Relaxed structures: P-31m BaSb2O6(10-12) on I-4 Cu2ZnSnS4(100)

1 cell of BaSb2O6(10-12) on 1 of Cu2ZnSnS4(100), with [1-210] along [010]; the film is strained by +1.6% and −0.8% in the plane and −0.2% along its normal. The learned potential PET-MAD placed the film on the substrate, for up to three pairs of terminations. DFT then relaxed up to 6 Å on each side of the interface, with the rest of the substrate held and the rest of the film rigid, and the same atoms of each slab alone.

The interface (8 Ba, 18 Cu, 48 O, 36 S, 16 Sb, 9 Sn and 9 Zn atoms), relaxed in r2SCAN+rVV10:
144
Lattice="5.3958 0 0 0 10.7689 0 0 0 60.48" pbc="T T F"
S 1.429 9.623 7.797
S 3.938 6.584 7.862
Sn 2.661 8.156 9.111
Cu 0.255 10.191 9.504
Zn 5.148 5.97 9.562
Cu 2.686 2.675 10.329
S 1.24 1.166 10.655
S 4.138 4.163 10.707
S 1.423 6.748 10.805
S 4.058 9.38 10.786
Cu 2.729 5.372 12.082
Cu 0.019 8.05 12.066
Zn 2.709 10.719 12.08
Sn 0.029 2.676 12.171
S 4.102 6.687 13.382
S 1.262 9.462 13.42
S 3.975 1.28 13.545
S 1.463 4.11 13.516
Cu 0 0 14.808
Cu 2.698 2.692 14.808
Zn 0 5.385 14.808
Sn 2.698 8.077 14.808
S 1.393 1.3 16.079
S 3.968 4.085 16.113
S 1.305 6.684 16.236
S 4.125 9.469 16.201
Zn 2.698 0 17.506
Sn 0 2.692 17.506
Cu 2.698 5.385 17.506
Cu 0 8.077 17.506
S 4.091 6.684 18.777
S 1.27 9.469 18.811
S 4.003 1.3 18.934
S 1.428 4.085 18.899
Cu 0 0 20.204
Cu 2.698 2.692 20.204
Zn 0 5.385 20.204
Sn 2.698 8.077 20.204
S 1.393 1.3 21.475
S 3.968 4.085 21.509
S 1.305 6.684 21.632
S 4.125 9.469 21.597
Zn 2.698 0 22.902
Sn 0 2.692 22.902
Cu 2.698 5.385 22.902
Cu 0 8.077 22.902
S 4.091 6.684 24.172
S 1.27 9.469 24.207
S 4.003 1.3 24.33
S 1.428 4.085 24.295
Cu 0 0 25.6
Cu 2.698 2.692 25.6
Zn 0 5.385 25.6
Sn 2.698 8.077 25.6
S 1.405 1.301 26.867
S 3.967 4.084 26.904
S 1.313 6.661 27.027
S 4.135 9.467 26.984
Zn 2.733 0.031 28.302
Sn 0.034 2.716 28.287
Cu 2.683 5.35 28.319
Cu 5.346 8.013 28.279
S 1.304 9.417 29.478
S 4.058 6.662 29.588
S 4.029 1.358 29.756
S 1.367 4.14 29.763
Cu 3.105 3.169 30.641
Cu 5.107 10.386 30.606
Sn 2.638 8.084 31.016
Zn 5.384 5.515 31.091
O 4.124 4.197 32.051
S 3.991 9.521 32.273
S 1.422 6.631 32.516
O 5.053 1.688 33.613
Sb 4.595 3.543 33.769
O 2.458 0.28 34.486
Ba 4.288 7.548 34.597
O 0.159 4.827 34.704
O 3.384 2.932 35.163
O 5.141 10.041 35.21
Sb 4.111 0.972 35.267
O 2.156 8.683 35.984
Sb 1.446 10.578 36.105
O 0.323 1.474 36.371
O 3.058 0.69 36.946
Ba 1.523 3.836 36.924
O 5.323 7.172 36.928
O 2.63 6.293 37.44
Sb 1.571 7.979 37.739
O 0.935 9.859 37.902
O 4.872 4.79 38.404
Sb 4.263 6.689 38.54
O 3.212 8.359 38.816
Ba 4.26 0.005 39.348
O 2.611 3.3 39.337
O 0.512 7.479 39.36
O 5.306 2.406 39.911
Sb 4.259 4.092 40.166
O 3.641 5.989 40.295
O 2.182 0.921 40.84
Sb 1.563 2.819 40.968
O 0.515 4.504 41.225
O 3.21 3.61 41.797
Ba 1.562 6.905 41.785
O 5.309 10.199 41.774
O 2.608 9.306 42.348
Sb 1.561 0.223 42.602
O 0.943 2.12 42.732
O 4.879 7.82 43.276
Sb 4.261 9.718 43.404
O 3.213 0.635 43.661
Ba 4.26 3.035 44.222
O 2.611 6.33 44.21
O 0.512 10.509 44.234
O 5.306 5.436 44.785
Sb 4.259 7.122 45.039
O 3.641 9.019 45.168
O 2.182 3.95 45.713
Sb 1.563 5.848 45.841
O 0.515 7.534 46.098
O 5.309 2.46 46.647
O 3.21 6.64 46.67
Ba 1.562 9.934 46.658
O 2.608 1.567 47.221
Sb 1.565 3.247 47.462
O 0.947 5.138 47.593
O 4.883 0.1 48.239
Sb 4.256 1.973 48.296
O 3.201 3.66 48.564
Ba 4.352 6.127 49.045
O 0.534 2.742 49.091
O 2.602 9.484 49.149
O 5.32 8.526 49.738
Sb 4.257 10.2 50.044
O 3.658 1.366 50.123
O 2.244 7.02 50.37
Sb 1.582 8.926 50.794
O 0.113 5 51.128
O 0.541 10.63 51.071
Ba 1.557 2.519 51.386
O 3.202 9.667 51.638
Sb 1.45 6.067 51.88
O 0.951 7.865 52.428
O 2.521 4.773 52.661

The strained slab of P-31m BaSb2O6(10-12) alone (8 Ba, 48 O and 16 Sb atoms), relaxed in r2SCAN+rVV10:
72
Lattice="5.3958 0 0 0 10.7689 0 0 0 33.6" pbc="T T F"
O 3.322 5.133 7.154
O 4.862 2.05 7.392
Sb 4.396 3.854 7.94
O 2.621 0.265 8.188
Ba 4.257 7.42 8.419
O 0.332 4.918 8.695
O 5.284 10.084 8.749
Sb 4.238 1.008 9.033
O 3.587 2.914 9.448
O 2.161 8.577 9.691
Sb 1.564 10.509 9.777
O 0.502 1.407 10.084
O 3.218 0.455 10.671
O 5.297 7.189 10.725
Ba 1.482 3.812 10.776
O 2.636 6.285 11.239
Sb 1.571 7.962 11.512
O 0.947 9.832 11.576
O 4.877 4.803 12.217
Sb 4.263 6.694 12.349
O 3.205 8.364 12.599
Ba 4.273 0.002 13.149
O 2.624 3.296 13.137
O 0.525 7.476 13.161
O 5.319 2.403 13.712
Sb 4.272 4.089 13.966
O 3.654 5.986 14.096
O 2.194 0.917 14.64
Sb 1.575 2.815 14.768
O 0.528 4.501 15.025
O 3.223 3.607 15.597
Ba 1.575 6.901 15.586
O 5.322 10.196 15.574
O 2.621 9.302 16.149
Sb 1.574 0.219 16.403
O 0.956 2.117 16.532
O 4.892 7.817 17.077
Sb 4.273 9.715 17.205
O 3.226 0.632 17.462
Ba 4.273 3.032 18.022
O 2.624 6.326 18.011
O 0.525 10.506 18.034
O 5.319 5.433 18.585
Sb 4.272 7.119 18.839
O 3.654 9.016 18.969
O 2.194 3.947 19.513
Sb 1.575 5.845 19.641
O 0.528 7.531 19.898
O 5.322 2.457 20.447
O 3.223 6.636 20.471
Ba 1.575 9.931 20.459
O 2.621 1.563 21.022
Sb 1.578 3.244 21.263
O 0.96 5.134 21.394
O 4.896 0.097 22.04
Sb 4.269 1.97 22.097
O 3.213 3.657 22.365
Ba 4.365 6.123 22.846
O 0.547 2.739 22.891
O 2.615 9.48 22.949
O 5.333 8.523 23.539
Sb 4.269 10.196 23.845
O 3.671 1.363 23.923
O 2.257 7.017 24.171
Sb 1.595 8.922 24.594
O 0.126 4.997 24.929
O 0.553 10.627 24.871
Ba 1.57 2.516 25.186
O 3.215 9.664 25.439
Sb 1.462 6.064 25.68
O 0.964 7.862 26.229
O 2.533 4.769 26.461

The interface (8 Ba, 18 Cu, 48 O, 36 S, 16 Sb, 9 Sn and 9 Zn atoms), relaxed in r2SCAN+rVV10:
144
Lattice="5.3958 0 0 0 10.7689 0 0 0 60.48" pbc="T T F"
S 1.843 4.797 7.912
S 3.369 6.274 8.016
Sn 2.123 8.341 9.127
Zn 5.387 5.524 9.302
Cu 2.264 3.329 9.502
Cu 0.347 10.395 9.892
S 1.499 1.409 10.435
S 4.068 4.079 10.588
S 4.008 9.297 10.6
S 1.252 6.74 10.811
Cu 2.706 5.37 11.905
Zn 2.773 10.751 11.899
Sn 0.036 2.68 11.99
Cu 5.345 8.118 12.053
S 4.066 6.667 13.257
S 1.294 9.521 13.268
S 4.011 1.289 13.383
S 1.458 4.083 13.366
Cu 0 0 14.663
Cu 2.698 2.692 14.663
Zn 0 5.385 14.663
Sn 2.698 8.077 14.663
S 1.393 1.3 15.933
S 3.968 4.085 15.968
S 1.305 6.684 16.09
S 4.125 9.469 16.056
Zn 2.698 0 17.361
Sn 0 2.692 17.361
Cu 2.698 5.385 17.361
Cu 0 8.077 17.361
S 4.091 6.684 18.631
S 1.27 9.469 18.666
S 4.003 1.3 18.788
S 1.428 4.085 18.754
Cu 0 0 20.059
Cu 2.698 2.692 20.059
Zn 0 5.385 20.059
Sn 2.698 8.077 20.059
S 1.393 1.3 21.329
S 3.968 4.085 21.364
S 1.305 6.684 21.486
S 4.125 9.469 21.451
Zn 2.698 0 22.756
Sn 0 2.692 22.756
Cu 2.698 5.385 22.756
Cu 0 8.077 22.756
S 4.091 6.684 24.027
S 1.428 4.085 24.149
S 1.27 9.469 24.062
S 4.003 1.3 24.184
Cu 0 0 25.454
Cu 2.698 2.692 25.454
Zn 0 5.385 25.454
Sn 2.698 8.077 25.454
S 1.415 1.254 26.714
S 3.922 4.11 26.743
S 1.299 6.706 26.882
S 4.111 9.493 26.87
Sn 5.321 2.616 28.035
Cu 2.687 5.432 28.192
Cu 0.058 8.145 28.176
Zn 2.599 10.677 28.228
S 1.31 4.025 29.413
S 4.088 6.79 29.379
S 3.94 1.335 29.601
S 1.343 9.368 29.649
Cu 3.042 3.147 30.513
Zn 0.007 5.472 30.648
Cu 0.105 0.075 30.657
Sn 3.239 8.403 31.179
S 1.899 6.113 32.01
S 3.434 4.606 32.092
O 5.374 0.998 32.419
O 1.573 9.186 33.488
Sb 1.028 0.265 33.758
O 4.552 7.607 34.336
Ba 0.878 4.225 34.407
O 2.133 1.53 34.562
O 1.789 6.655 35.065
Sb 0.774 8.361 35.176
O 0.084 10.288 35.298
O 4.152 5.238 35.837
Sb 3.5 7.144 35.959
O 2.421 8.824 36.223
Ba 3.445 0.467 36.797
O 1.87 3.785 36.78
O 5.118 7.96 36.818
O 4.582 2.876 37.315
Sb 3.53 4.56 37.604
O 2.931 6.446 37.746
O 1.435 1.388 38.27
Sb 0.825 3.281 38.406
O 5.17 4.946 38.681
O 2.475 4.066 39.225
Ba 0.827 7.361 39.213
O 4.574 10.655 39.202
O 1.873 9.762 39.776
Sb 0.826 0.679 40.03
O 0.208 2.576 40.16
O 4.144 8.276 40.704
Sb 3.526 10.174 40.832
O 2.478 1.091 41.089
Ba 3.525 3.491 41.65
O 1.876 6.786 41.638
O 5.173 0.196 41.662
O 4.571 5.892 42.213
Sb 3.524 7.578 42.467
O 2.906 9.475 42.596
O 1.447 4.406 43.141
Sb 0.828 6.305 43.269
O 5.176 7.99 43.526
O 4.574 2.916 44.075
O 2.475 7.096 44.098
Ba 0.827 10.39 44.086
O 1.873 2.023 44.649
Sb 0.826 3.709 44.903
O 0.208 5.606 45.033
O 4.144 0.537 45.578
Sb 3.526 2.435 45.706
O 2.478 4.121 45.962
O 5.173 3.226 46.535
Ba 3.525 6.521 46.523
O 1.876 9.815 46.511
O 4.571 8.922 47.086
Sb 3.529 10.602 47.327
O 2.91 1.724 47.458
O 1.45 7.455 48.104
Sb 0.824 9.328 48.161
O 5.164 0.247 48.429
Ba 0.919 2.713 48.91
O 4.565 6.07 49.013
O 2.497 10.098 48.955
O 1.887 5.112 49.603
Sb 0.824 6.786 49.909
O 0.225 8.722 49.988
O 4.207 3.606 50.235
Sb 3.545 5.512 50.658
O 2.504 7.216 50.935
O 2.076 1.586 50.993
Ba 3.52 9.875 51.25
O 5.165 6.254 51.503
Sb 3.413 2.654 51.744
O 2.914 4.452 52.293
O 4.484 1.359 52.525
